Relaxed surfaces of VO2F (Cc)

Miller indices refer to the conventional cell with roughly a = 9.0 Å, b = 5.0 Å, c = 5.2 Å, beta = 122.6°. A slab's termination, or an adsorbate's site, needn't be the most stable one. Unless it was free, the lattice is the bulk crystal's, which may come from another functional.

A (110) slab (6 F, 12 O and 6 V atoms), relaxed in r2SCAN with the first 10 atoms held:
24
Lattice="5.1615 0 0 2.5481 4.5433 0 0 0 27.4655" pbc="T T F"
O 5.212 3.158 11.478
F 1.155 0.775 11.789
F 3.736 0.983 12.099
V 5.33 2.131 12.699
O 6.655 2.7 13.58
O 4.074 2.87 13.834
O 5.245 0.444 14.214
V 2.749 3.466 14.697
O 2.664 1.421 15.677
F 6.316 3.582 15.987
F 2.474 3.333 7.276
O 5.483 1.427 7.491
V 0.231 0.113 8.338
O 4.255 4.47 9.275
O 4.203 0.39 9.608
O 2.494 2.318 10.082
V 2.722 0.802 10.419
F 3.772 3.835 16.359
V 2.764 0.377 16.866
O 4.261 0.895 17.703
O 1.757 1.188 18.128
O 5.272 3.304 18.466
V 5.392 1.718 18.702
F 5.162 1.344 20.371

A (100) slab (6 F, 12 O and 6 V atoms), relaxed in r2SCAN with the first 8 atoms held:
24
Lattice="5.0504 0 0 0 5.1615 0 0 0 24.2665" pbc="T T F"
O 0.88 2.497 11.057
O 4.171 5.078 11.057
O 2.372 1.055 12.605
V 1.323 2.38 12.589
O 2.678 3.635 12.605
V 3.727 4.96 12.589
F 4.864 1.393 13.21
F 0.187 3.974 13.21
O 1.654 2.473 7.047
O 3.396 5.054 7.047
V 1.218 2.478 8.541
V 3.832 5.059 8.541
O 5.037 1.201 8.661
O 0.013 3.782 8.661
F 2.511 1.173 9.247
F 2.54 3.754 9.247
O 1.496 2.444 15.032
O 3.554 5.025 15.032
V 1.181 2.445 16.572
V 3.869 5.026 16.572
O 5.049 1.156 16.855
O 0.002 3.737 16.855
F 2.523 1.151 17.251
F 2.527 3.731 17.251

A (310) slab (10 F, 20 O and 10 V atoms), relaxed in r2SCAN with the first 16 atoms held:
40
Lattice="5.1615 0 0 2.5481 8.4649 0 0 0 27.2778" pbc="T T F"
O 1.493 4.371 11.585
O 4.074 4.645 11.721
O 5.212 8.246 11.787
V 2.749 5.591 12.175
F 6.316 6.331 13.238
O 5.245 2.726 13.255
F 3.736 6.665 13.404
V 5.33 7.96 13.356
O 4.107 0.426 13.838
O 1.526 0.7 13.975
O 2.664 4.301 14.04
V 5.363 1.646 14.429
F 3.768 2.386 15.491
O 5.245 7.246 15.509
V 2.782 4.014 15.61
F 1.187 2.72 15.658
O 2.786 8.41 6.913
F 2.431 6.144 8.297
V 2.732 7.846 8.379
O 2.541 2.267 8.567
O 4.215 8.302 9.191
O 4.147 0.303 9.265
O 5.247 3.894 9.439
V 2.693 1.213 9.701
F 1.179 1.866 10.829
V 5.308 3.504 10.946
F 3.769 2.211 10.986
O 2.65 6.698 11.061
O 4.193 4.903 16.177
O 1.594 5.192 16.318
O 0.138 0.346 16.421
V 5.348 6.139 16.635
O 2.759 3.102 17.846
F 3.878 6.805 17.872
V 2.747 8.37 17.925
F 6.449 7.08 18.016
O 1.603 0.748 18.648
O 4.27 1.016 18.818
V 2.813 1.945 18.948
F 2.643 2.625 20.534
